Relaxed structures from a DFT study of Pd on S's site in free-standing monolayer 1T-SnS2

They can include metastable forms and reference structures, such as a clean host or a free molecule. Learned potentials proposed many of the starting structures, and made any amorphous part.

A slab (PdS71Sn36, charge +2), relaxed in rev-vdW-DF2:
108
Lattice="22.0974 0 0 -11.0487 19.1369 0 0 0 19" pbc="T T F"
S 0 4.319 7.817
S 11.049 16.847 7.814
S 1.785 1.079 7.927
S 20.315 1.078 7.927
S 3.729 4.289 7.877
S 18.369 4.29 7.876
S 5.516 1.068 7.98
S 9.204 1.066 8.017
S 12.894 1.066 8.017
S 16.583 1.068 7.98
S 7.375 4.254 7.988
S 11.049 4.252 8.01
S 14.722 4.254 7.987
S 9.216 7.441 8
S 12.881 7.441 7.999
S -1.872 7.469 7.955
S 1.873 7.469 7.955
S 5.56 7.464 7.961
S 16.537 7.465 7.96
S -3.694 10.644 8.01
S 0 10.648 7.997
S 3.694 10.644 8.01
S 7.367 10.626 8.006
S 11.048 10.613 7.997
S 14.73 10.626 8.006
S -5.531 13.824 8.016
S -1.845 13.832 8.02
S 1.845 13.832 8.02
S 5.531 13.824 8.016
S 9.194 13.778 7.976
S 12.903 13.777 7.975
S -7.374 17.012 7.977
S -3.688 17.017 8.015
S 0 17.018 8.025
S 3.689 17.018 8.015
S 7.374 17.012 7.977
Sn 1.907 3.268 9.216
Sn 20.191 3.269 9.214
Sn 11.049 18.888 9.163
Sn 3.747 6.427 9.395
Sn 18.35 6.427 9.393
Sn 0 6.464 9.381
Sn 9.179 15.88 9.432
Sn 12.918 15.88 9.432
Sn 11.049 -0.001 9.51
Sn 5.556 3.189 9.455
Sn 9.216 3.188 9.497
Sn 12.881 3.188 9.496
Sn 16.54 3.189 9.454
Sn 7.389 6.382 9.476
Sn 11.049 6.377 9.496
Sn 14.709 6.382 9.475
Sn -1.846 9.609 9.482
Sn 1.847 9.609 9.482
Sn 5.534 9.582 9.492
Sn 9.21 9.561 9.495
Sn 12.887 9.561 9.493
Sn 16.563 9.582 9.492
Sn 7.359 12.738 9.497
Sn 11.049 12.728 9.471
Sn 14.738 12.739 9.497
Sn -3.682 12.772 9.506
Sn 0 12.776 9.503
Sn 3.682 12.772 9.505
Sn -5.514 15.944 9.495
Sn 5.514 15.943 9.494
Sn -1.838 15.952 9.512
Sn 1.838 15.952 9.511
Sn -7.345 19.127 9.456
Sn -3.674 19.133 9.498
Sn 3.674 19.133 9.498
Sn 7.345 19.127 9.456
S 3.578 2.154 10.864
S 18.522 2.154 10.862
S -1.733 5.261 10.91
S 1.732 5.263 10.91
S 5.488 5.307 10.928
S 16.611 5.307 10.926
S 0 8.517 10.938
S 11.049 14.908 10.919
S -9.292 18.135 10.851
S 9.292 18.134 10.85
S 7.335 2.129 10.976
S 11.049 2.127 10.992
S 14.763 2.129 10.975
S 9.197 5.31 10.98
S 12.901 5.31 10.979
S -3.662 8.467 10.955
S 3.662 8.468 10.955
S 7.355 8.493 10.974
S 11.049 8.5 10.983
S 14.742 8.493 10.973
S -5.521 11.691 10.992
S -1.844 11.701 10.988
S 1.844 11.701 10.987
S 5.521 11.691 10.992
S 9.211 11.697 10.976
S 12.886 11.697 10.976
S -7.381 14.901 10.971
S -3.692 14.895 10.994
S 0 14.89 10.998
S 3.692 14.895 10.994
S 7.381 14.901 10.971
S -5.555 18.087 10.972
S -1.851 18.08 10.996
S 1.851 18.08 10.996
S 5.556 18.088 10.972
Pd 0.002 3.531 11.186

A slab (PdS71Sn36, charge +1, net moment 1 μB), relaxed in rev-vdW-DF2:
108
Lattice="22.0974 0 0 -11.0487 19.1369 0 0 0 19" pbc="T T F"
S 1.872 1.046 7.931
S 20.227 1.046 7.933
S 0 4.286 7.932
S 3.722 4.275 7.995
S 18.377 4.274 7.996
S 11.049 16.965 7.995
S 5.534 1.067 8.062
S 9.208 1.064 8.094
S 12.89 1.064 8.095
S 16.565 1.067 8.063
S 7.374 4.255 8.074
S 11.049 4.252 8.089
S 14.725 4.255 8.075
S -1.849 7.448 8.063
S 1.85 7.448 8.062
S 5.531 7.447 8.074
S 9.21 7.443 8.084
S 12.889 7.443 8.084
S 16.568 7.447 8.075
S -3.684 10.631 8.095
S 0 10.631 8.09
S 3.685 10.631 8.094
S 7.366 10.632 8.089
S 11.049 10.629 8.084
S 14.732 10.631 8.09
S -5.525 13.819 8.095
S -1.842 13.82 8.098
S 1.843 13.82 8.098
S 5.526 13.819 8.095
S 9.206 13.813 8.076
S 12.892 13.813 8.075
S -7.365 17 8.063
S -3.683 17.011 8.09
S 0 17.012 8.098
S 3.684 17.011 8.091
S 7.365 17 8.063
Sn 1.888 3.216 9.341
Sn 20.211 3.216 9.344
Sn 11.049 19.083 9.34
Sn 5.544 3.189 9.541
Sn 16.553 3.189 9.543
Sn -3.692 6.396 9.542
Sn 0.001 6.389 9.521
Sn 3.694 6.396 9.541
Sn -9.197 15.93 9.542
Sn 9.197 15.93 9.543
Sn -7.357 19.132 9.52
Sn 7.357 19.132 9.522
Sn 9.212 3.189 9.575
Sn 12.885 3.189 9.575
Sn 7.372 6.382 9.563
Sn 11.049 6.38 9.572
Sn 14.726 6.382 9.564
Sn -5.527 9.572 9.575
Sn -1.84 9.575 9.573
Sn 1.841 9.575 9.573
Sn 5.527 9.573 9.575
Sn 9.209 9.568 9.572
Sn 12.889 9.568 9.572
Sn -7.363 12.753 9.576
Sn -3.681 12.759 9.583
Sn 0 12.76 9.583
Sn 3.681 12.759 9.583
Sn 7.364 12.753 9.576
Sn 11.049 12.751 9.565
Sn -5.518 15.945 9.574
Sn -1.839 15.946 9.583
Sn 1.84 15.946 9.583
Sn 5.518 15.945 9.574
Sn -3.677 19.132 9.573
Sn 0 19.135 9.583
Sn 3.678 19.132 9.574
Pd 0.003 2.124 10.886
S 3.605 2.132 10.972
S 18.494 2.132 10.974
S -1.807 5.245 10.973
S 1.808 5.245 10.972
S 5.502 5.302 11.029
S 16.596 5.302 11.03
S 0.001 8.479 11.042
S 11.049 14.91 11.03
S -9.252 18.14 10.972
S -5.547 18.087 11.042
S 5.547 18.087 11.042
S 9.252 18.139 10.973
S 7.345 2.128 11.054
S 11.049 2.127 11.066
S 14.753 2.127 11.054
S 9.201 5.315 11.056
S 12.897 5.315 11.056
S -3.673 8.486 11.054
S 3.674 8.486 11.054
S 7.362 8.5 11.056
S 11.049 8.505 11.058
S 14.736 8.5 11.057
S -5.525 11.694 11.067
S -1.84 11.689 11.066
S 1.841 11.689 11.066
S 5.525 11.694 11.066
S 9.21 11.701 11.057
S 12.888 11.701 11.057
S -7.377 14.902 11.055
S -3.687 14.888 11.067
S 0 14.884 11.069
S 3.687 14.888 11.066
S 7.378 14.902 11.055
S -1.846 18.076 11.066
S 1.847 18.075 11.067

A slab (PdS71Sn36), relaxed in rev-vdW-DF2:
108
Lattice="22.0974 0 0 -11.0487 19.1369 0 0 0 19" pbc="T T F"
S 1.879 1.041 7.946
S 20.217 1.041 7.947
S -0.001 4.297 7.947
S 5.534 1.064 8.064
S 9.209 1.063 8.084
S 12.888 1.063 8.084
S 16.563 1.064 8.065
S 3.677 4.25 8.053
S 18.421 4.249 8.054
S 7.363 4.253 8.08
S 11.049 4.252 8.085
S 14.735 4.253 8.08
S 5.523 7.44 8.08
S 9.207 7.442 8.084
S 12.891 7.442 8.084
S 16.575 7.439 8.08
S -1.847 7.45 8.065
S 1.847 7.45 8.065
S -3.684 10.633 8.084
S 0 10.635 8.079
S 3.684 10.633 8.084
S 7.365 10.632 8.085
S 11.049 10.632 8.084
S 14.732 10.632 8.085
S -5.524 13.819 8.084
S -1.842 13.821 8.084
S 1.842 13.821 8.084
S 5.524 13.819 8.084
S 9.209 13.824 8.08
S 12.888 13.824 8.08
S -7.362 17.002 8.065
S -3.68 17.009 8.079
S 0 17.011 8.084
S 3.679 17.009 8.079
S 7.361 17.002 8.065
S 11.048 17.017 8.053
Sn 0 0.037 9.444
Sn -1.809 3.171 9.446
Sn 1.809 3.171 9.443
Sn 3.672 0.006 9.526
Sn 18.424 0.006 9.527
Sn 0 6.367 9.527
Sn 7.362 -0.002 9.562
Sn 11.048 0 9.569
Sn 14.734 -0.002 9.562
Sn 5.518 3.185 9.554
Sn 9.205 3.188 9.568
Sn 12.892 3.188 9.568
Sn 16.579 3.185 9.555
Sn -3.676 6.376 9.555
Sn 3.676 6.376 9.555
Sn 7.363 6.377 9.565
Sn 11.049 6.379 9.567
Sn 14.735 6.377 9.566
Sn -5.522 9.567 9.568
Sn -1.839 9.567 9.562
Sn 1.838 9.567 9.562
Sn 5.522 9.567 9.568
Sn 9.207 9.569 9.567
Sn 12.89 9.569 9.567
Sn -7.366 12.761 9.568
Sn -3.683 12.758 9.569
Sn 0 12.758 9.568
Sn 3.682 12.758 9.569
Sn 7.365 12.761 9.568
Sn 11.048 12.762 9.566
Sn -1.842 15.948 9.568
Sn 1.841 15.948 9.568
Sn -9.207 15.955 9.555
Sn -5.525 15.951 9.562
Sn 5.524 15.951 9.562
Sn 9.206 15.955 9.555
Pd 0.002 2.126 11.037
S 3.646 2.125 11.009
S 7.357 2.126 11.047
S 14.74 2.126 11.047
S 18.45 2.124 11.01
S -1.822 5.286 11.01
S 1.822 5.285 11.009
S 5.512 5.309 11.041
S 16.585 5.309 11.041
S -3.679 8.498 11.047
S 0 8.489 11.033
S 3.678 8.498 11.047
S -7.37 14.892 11.047
S 7.37 14.892 11.047
S 11.049 14.898 11.041
S -9.224 18.106 11.009
S -5.539 18.082 11.033
S 5.538 18.082 11.033
S 9.224 18.106 11.009
S 11.048 2.127 11.054
S 9.204 5.315 11.051
S 12.893 5.315 11.051
S 7.364 8.503 11.051
S 11.048 8.505 11.052
S 14.733 8.503 11.051
S -5.525 11.694 11.054
S -1.841 11.692 11.051
S 1.841 11.692 11.051
S 5.525 11.694 11.054
S 9.208 11.698 11.051
S 12.889 11.698 11.051
S -3.686 14.886 11.051
S 0 14.884 11.052
S 3.685 14.886 11.051
S -1.845 18.075 11.051
S 1.844 18.075 11.051

A slab (PdS71Sn36, charge -1, net moment 1 μB), relaxed in r2SCAN+rVV10:
108
Lattice="21.931 0 0 -10.9655 18.9928 0 0 0 19" pbc="T T F"
S 1.882 1.036 7.962
S 20.062 1.026 7.962
S 0.015 4.277 7.956
S 5.492 1.054 8.085
S 9.149 1.061 8.105
S 12.79 1.054 8.103
S 16.45 1.063 8.086
S 3.652 4.22 8.07
S 7.318 4.227 8.099
S 10.962 4.221 8.104
S 14.637 4.228 8.1
S 18.28 4.22 8.073
S -1.825 7.4 8.084
S 1.833 7.392 8.084
S 5.49 7.389 8.101
S 9.135 7.383 8.103
S 12.804 7.393 8.104
S 16.448 7.382 8.098
S -3.644 10.561 8.105
S -0.003 10.556 8.099
S 3.668 10.56 8.106
S 7.307 10.552 8.106
S 10.977 10.56 8.106
S 14.618 10.553 8.105
S -5.471 13.722 8.107
S -1.829 13.715 8.107
S 1.839 13.723 8.108
S 5.482 13.713 8.106
S 9.151 13.728 8.106
S 12.79 13.718 8.103
S -7.297 16.877 8.088
S -3.654 16.88 8.099
S 0.012 16.889 8.107
S 3.651 16.881 8.101
S 7.321 16.879 8.089
S 10.966 16.892 8.084
Sn -1.781 3.146 9.441
Sn 1.794 3.145 9.436
Sn 3.651 0.007 9.531
Sn 18.294 0.011 9.53
Sn 0.007 0.053 9.458
Sn 0.004 6.322 9.527
Sn 7.314 0.001 9.566
Sn 10.972 0.004 9.573
Sn 14.631 0.003 9.566
Sn 5.479 3.163 9.555
Sn 9.141 3.168 9.57
Sn 12.801 3.169 9.57
Sn 16.463 3.165 9.559
Sn -3.642 6.331 9.556
Sn 3.652 6.329 9.556
Sn 7.312 6.332 9.567
Sn 10.971 6.334 9.57
Sn 14.63 6.333 9.568
Sn -5.475 9.499 9.571
Sn -1.82 9.498 9.565
Sn 1.83 9.498 9.566
Sn 5.486 9.497 9.572
Sn 9.143 9.5 9.572
Sn 12.799 9.5 9.572
Sn -7.304 12.667 9.573
Sn -3.649 12.665 9.576
Sn 0.006 12.665 9.573
Sn 3.661 12.665 9.575
Sn 7.317 12.668 9.575
Sn 10.972 12.669 9.572
Sn -9.132 15.84 9.562
Sn -5.477 15.833 9.567
Sn -1.822 15.831 9.573
Sn 1.834 15.831 9.573
Sn 5.491 15.834 9.569
Sn 9.145 15.841 9.566
Pd 0.01 2.128 11.036
S 3.616 2.107 10.992
S 7.311 2.119 11.032
S 10.964 2.111 11.039
S 14.644 2.119 11.034
S 18.313 2.108 10.995
S 1.805 5.242 10.991
S -1.795 5.263 10.995
S 5.479 5.274 11.025
S 9.135 5.276 11.036
S 12.809 5.285 11.037
S 16.464 5.271 11.026
S -3.638 8.437 11.032
S 0 8.425 11.018
S 3.663 8.435 11.034
S 7.307 8.437 11.038
S 10.979 8.447 11.04
S 14.622 8.439 11.037
S -5.469 11.616 11.044
S -1.825 11.603 11.039
S 1.84 11.612 11.04
S 5.484 11.605 11.042
S 9.152 11.618 11.041
S 12.794 11.609 11.039
S -7.304 14.787 11.036
S -3.658 14.775 11.04
S 0.015 14.779 11.042
S 3.658 14.774 11.04
S 7.33 14.786 11.039
S 10.969 14.787 11.032
S -5.493 17.946 11.02
S -1.817 17.948 11.039
S 1.832 17.941 11.038
S -9.13 17.973 11.003
S 5.51 17.956 11.021
S 9.153 17.973 11.001

A slab (PdS71Sn36, charge -1, net moment 1 μB), relaxed in rev-vdW-DF2:
108
Lattice="22.0974 0 0 -11.0487 19.1369 0 0 0 19" pbc="T T F"
S 1.89 1.043 7.95
S 20.225 1.033 7.943
S 0.018 4.305 7.944
S 18.417 4.258 8.044
S 5.539 1.06 8.064
S 9.216 1.067 8.082
S 12.893 1.057 8.078
S 16.572 1.067 8.06
S 3.676 4.255 8.057
S 7.376 4.263 8.08
S 11.044 4.262 8.081
S 14.748 4.263 8.073
S 1.852 7.443 8.064
S 5.529 7.442 8.083
S 9.209 7.435 8.083
S 12.896 7.445 8.081
S 16.578 7.433 8.073
S -1.839 7.453 8.06
S -3.67 10.642 8.077
S -0.002 10.642 8.074
S 3.699 10.641 8.083
S 7.362 10.64 8.084
S 11.062 10.643 8.081
S 14.727 10.641 8.079
S -5.517 13.823 8.08
S -1.838 13.814 8.079
S 1.849 13.824 8.082
S 5.529 13.813 8.081
S 9.216 13.829 8.079
S 12.891 13.818 8.075
S -7.349 17.011 8.062
S -3.682 17.017 8.073
S 0.014 17.021 8.079
S 3.678 17.017 8.074
S 7.376 17.013 8.062
S 11.048 17.029 8.054
Sn -1.807 3.176 9.433
Sn 0.008 0.043 9.452
Sn 3.681 0.008 9.53
Sn 18.431 0.01 9.526
Sn 1.816 3.172 9.45
Sn -3.671 6.381 9.549
Sn 0.006 6.37 9.526
Sn 7.37 0.001 9.561
Sn 11.055 0.003 9.568
Sn 14.741 0.002 9.559
Sn 5.525 3.188 9.557
Sn 9.212 3.192 9.569
Sn 12.897 3.192 9.566
Sn 16.583 3.188 9.55
Sn 3.682 6.379 9.559
Sn 7.369 6.381 9.569
Sn 11.054 6.383 9.568
Sn 14.74 6.381 9.562
Sn -5.517 9.572 9.564
Sn -1.833 9.569 9.559
Sn 1.844 9.57 9.563
Sn 5.528 9.571 9.571
Sn 9.213 9.572 9.569
Sn 12.895 9.572 9.566
Sn -7.36 12.763 9.565
Sn -3.677 12.761 9.566
Sn 0.006 12.761 9.566
Sn 3.688 12.761 9.569
Sn 7.371 12.764 9.569
Sn 11.054 12.765 9.565
Sn -9.2 15.958 9.552
Sn -5.517 15.953 9.559
Sn -1.835 15.95 9.565
Sn 1.847 15.951 9.566
Sn 5.53 15.954 9.561
Sn 9.212 15.959 9.555
Pd -0.002 2.136 11.036
S 3.655 2.118 11.017
S 7.369 2.126 11.049
S 14.755 2.126 11.047
S 18.448 2.125 11.007
S -1.817 5.298 11.007
S 1.826 5.289 11.014
S 5.52 5.318 11.046
S 16.591 5.312 11.037
S -3.665 8.496 11.046
S -0.004 8.486 11.034
S -1.837 11.694 11.049
S -7.359 14.892 11.046
S 11.05 14.898 11.042
S -9.208 18.113 11.016
S -5.53 18.083 11.033
S 1.85 18.079 11.05
S 5.546 18.096 11.034
S 9.229 18.11 11.012
S 11.047 2.122 11.056
S 9.21 5.319 11.054
S 12.902 5.329 11.052
S 3.693 8.497 11.053
S 7.361 8.501 11.057
S 11.064 8.504 11.055
S 14.732 8.5 11.05
S -5.516 11.709 11.054
S 1.848 11.705 11.053
S 5.53 11.699 11.057
S 9.216 11.713 11.055
S 12.894 11.702 11.051
S -3.687 14.882 11.05
S 0.014 14.883 11.053
S 3.682 14.884 11.053
S 7.384 14.892 11.05
S -1.836 18.087 11.052

A slab (PdS71Sn36, charge -2), relaxed in r2SCAN+rVV10:
108
Lattice="21.931 0 0 -10.9655 18.9928 0 0 0 19" pbc="T T F"
S 0.034 4.287 7.95
S 1.89 1.031 7.958
S 20.073 1.01 7.951
S 5.504 1.045 8.083
S 12.799 1.039 8.103
S 9.151 1.061 8.106
S 16.448 1.062 8.082
S 3.644 4.231 8.075
S 7.333 4.24 8.1
S 10.953 4.24 8.105
S 14.65 4.241 8.096
S 18.267 4.237 8.062
S -1.824 7.399 8.081
S 1.843 7.379 8.084
S 5.49 7.388 8.108
S 9.143 7.369 8.107
S 12.802 7.393 8.107
S 16.455 7.367 8.096
S -3.628 10.572 8.102
S -0.009 10.572 8.099
S 3.685 10.572 8.109
S 7.298 10.57 8.111
S 10.993 10.572 8.106
S 14.607 10.569 8.104
S -5.471 13.72 8.106
S -1.82 13.701 8.106
S 1.84 13.722 8.111
S 5.491 13.698 8.11
S 9.15 13.727 8.108
S 12.797 13.704 8.1
S -7.281 16.886 8.082
S -3.659 16.896 8.095
S 0.028 16.901 8.106
S 3.643 16.897 8.1
S 7.334 16.89 8.085
S 10.961 16.904 8.077
Sn 0.015 0.057 9.449
Sn 1.797 3.142 9.445
Sn -1.784 3.152 9.422
Sn 3.661 0.008 9.53
Sn 18.297 0.013 9.525
Sn 0.01 6.323 9.525
Sn 7.32 0.003 9.566
Sn 10.977 0.006 9.577
Sn 14.634 0.006 9.568
Sn 5.485 3.166 9.556
Sn 9.146 3.172 9.574
Sn 12.803 3.171 9.574
Sn 16.464 3.167 9.555
Sn -3.639 6.334 9.554
Sn 3.655 6.331 9.563
Sn 7.317 6.336 9.575
Sn 10.974 6.338 9.576
Sn 14.633 6.336 9.569
Sn -5.472 9.502 9.573
Sn -1.816 9.499 9.566
Sn 1.834 9.5 9.572
Sn 5.49 9.501 9.581
Sn 9.147 9.503 9.578
Sn 12.802 9.503 9.575
Sn -7.302 12.669 9.574
Sn -3.644 12.666 9.576
Sn 0.01 12.667 9.577
Sn 3.665 12.668 9.582
Sn 7.32 12.671 9.581
Sn 10.975 12.671 9.574
Sn -9.128 15.843 9.557
Sn -5.471 15.834 9.565
Sn -1.817 15.832 9.574
Sn 1.838 15.833 9.577
Sn 5.493 15.837 9.573
Sn 9.148 15.844 9.564
Pd 0 2.126 11.029
S 3.625 2.092 11
S 7.321 2.11 11.034
S 10.955 2.102 11.048
S 14.661 2.108 11.037
S 18.305 2.102 10.99
S 1.813 5.245 10.995
S -1.795 5.272 10.991
S 5.48 5.287 11.032
S 9.143 5.281 11.043
S 12.809 5.305 11.044
S 16.472 5.274 11.026
S -3.622 8.426 11.036
S -0.01 8.416 11.023
S 3.678 8.425 11.044
S 7.297 8.43 11.05
S 10.996 8.436 11.049
S 14.614 8.431 11.043
S -5.47 11.637 11.048
S -1.818 11.607 11.041
S 1.838 11.632 11.049
S 9.152 11.642 11.05
S 12.801 11.617 11.043
S -7.294 14.782 11.034
S -3.665 14.767 11.043
S 0.029 14.768 11.048
S 3.649 14.769 11.049
S 7.347 14.778 11.045
S 10.965 14.787 11.033
S -5.482 17.948 11.019
S 1.842 17.947 11.042
S -9.124 17.99 11.002
S -1.817 17.966 11.044
S 5.511 17.977 11.024
S 9.164 17.983 10.996
S 5.492 11.613 11.05

A slab (PdS71Sn36, charge -2), relaxed in rev-vdW-DF2:
108
Lattice="22.0974 0 0 -11.0487 19.1369 0 0 0 19" pbc="T T F"
S 1.946 0.855 7.727
S -0.157 4.442 7.675
S 3.868 4.355 7.868
S 5.576 1.043 8.147
S -1.888 7.485 8.111
S 1.855 7.476 8.115
S -7.345 16.97 8.145
S 20.204 1.008 8.237
S 7.367 4.243 8.239
S 5.52 7.449 8.222
S 16.541 7.41 8.211
S 14.691 10.629 8.211
S -3.682 10.654 8.175
S -0.012 10.665 8.179
S -5.518 13.816 8.189
S -1.832 13.819 8.211
S 12.853 13.812 8.229
S -3.667 17.004 8.195
S 12.903 1.048 8.311
S 9.235 1.063 8.266
S 16.594 1.068 8.335
S 11.03 4.245 8.288
S 14.768 4.242 8.3
S 18.467 4.199 8.304
S 9.186 7.42 8.259
S 12.875 7.43 8.261
S 7.34 10.645 8.284
S 11.037 10.642 8.262
S 3.709 10.661 8.25
S 1.871 13.842 8.266
S 5.529 13.823 8.311
S 9.21 13.862 8.312
S 0.042 17.03 8.271
S 3.691 17.026 8.318
S 7.39 17.033 8.342
S 11.027 17.126 8.341
Sn 1.793 3.188 8.407
Sn -0.034 6.38 9.504
Sn 3.616 6.35 9.617
Sn -1.848 9.572 9.645
Sn -7.366 19.115 9.56
Sn 5.464 3.13 9.661
Sn 7.334 6.359 9.713
Sn 14.733 6.37 9.745
Sn 18.416 6.364 9.67
Sn 1.827 9.583 9.677
Sn 5.506 9.556 9.748
Sn 12.877 9.565 9.727
Sn 16.567 9.568 9.679
Sn -3.683 12.757 9.678
Sn 0.004 12.764 9.707
Sn 14.725 12.761 9.689
Sn -5.519 15.94 9.668
Sn -1.832 15.946 9.714
Sn -9.216 15.969 9.7
Sn -3.673 19.116 9.7
Sn 11.065 0 9.777
Sn 14.764 0.013 9.818
Sn 18.469 0.032 9.815
Sn -1.662 3.138 9.827
Sn 9.189 3.18 9.76
Sn 12.905 3.189 9.79
Sn 16.636 3.192 9.805
Sn 11.034 6.372 9.755
Sn 9.192 9.563 9.754
Sn 3.69 12.768 9.77
Sn 7.373 12.773 9.793
Sn 11.042 12.77 9.755
Sn 1.86 15.956 9.776
Sn 5.551 15.968 9.822
Sn 9.241 16.006 9.822
Sn 0.051 0.196 9.865
Pd 0.984 2.684 10.736
S 1.678 5.095 10.886
S 3.487 2.058 10.981
S 5.403 5.261 11.119
S -1.788 5.473 11.139
S -3.669 8.511 11.141
S -0.01 8.462 11.086
S -5.539 18.074 11.119
S 7.294 2.116 11.191
S 9.152 5.309 11.232
S 16.589 5.352 11.234
S 3.634 8.424 11.168
S 7.313 8.455 11.228
S 11.051 8.498 11.235
S 14.721 8.508 11.201
S -5.513 11.71 11.169
S -1.85 11.677 11.161
S 1.834 11.696 11.209
S 12.896 11.689 11.206
S -7.346 14.879 11.161
S -3.698 14.866 11.173
S 0.006 14.871 11.221
S -9.05 18.057 11.181
S -1.844 18.078 11.221
S 11.01 2.115 11.267
S 18.449 2.13 11.315
S 14.765 2.152 11.292
S 12.883 5.345 11.254
S 5.503 11.662 11.257
S 9.218 11.692 11.258
S 3.67 14.868 11.277
S 7.407 14.878 11.302
S 11.079 14.877 11.253
S 1.839 18.072 11.276
S 5.559 18.105 11.306
S 9.239 18.115 11.325
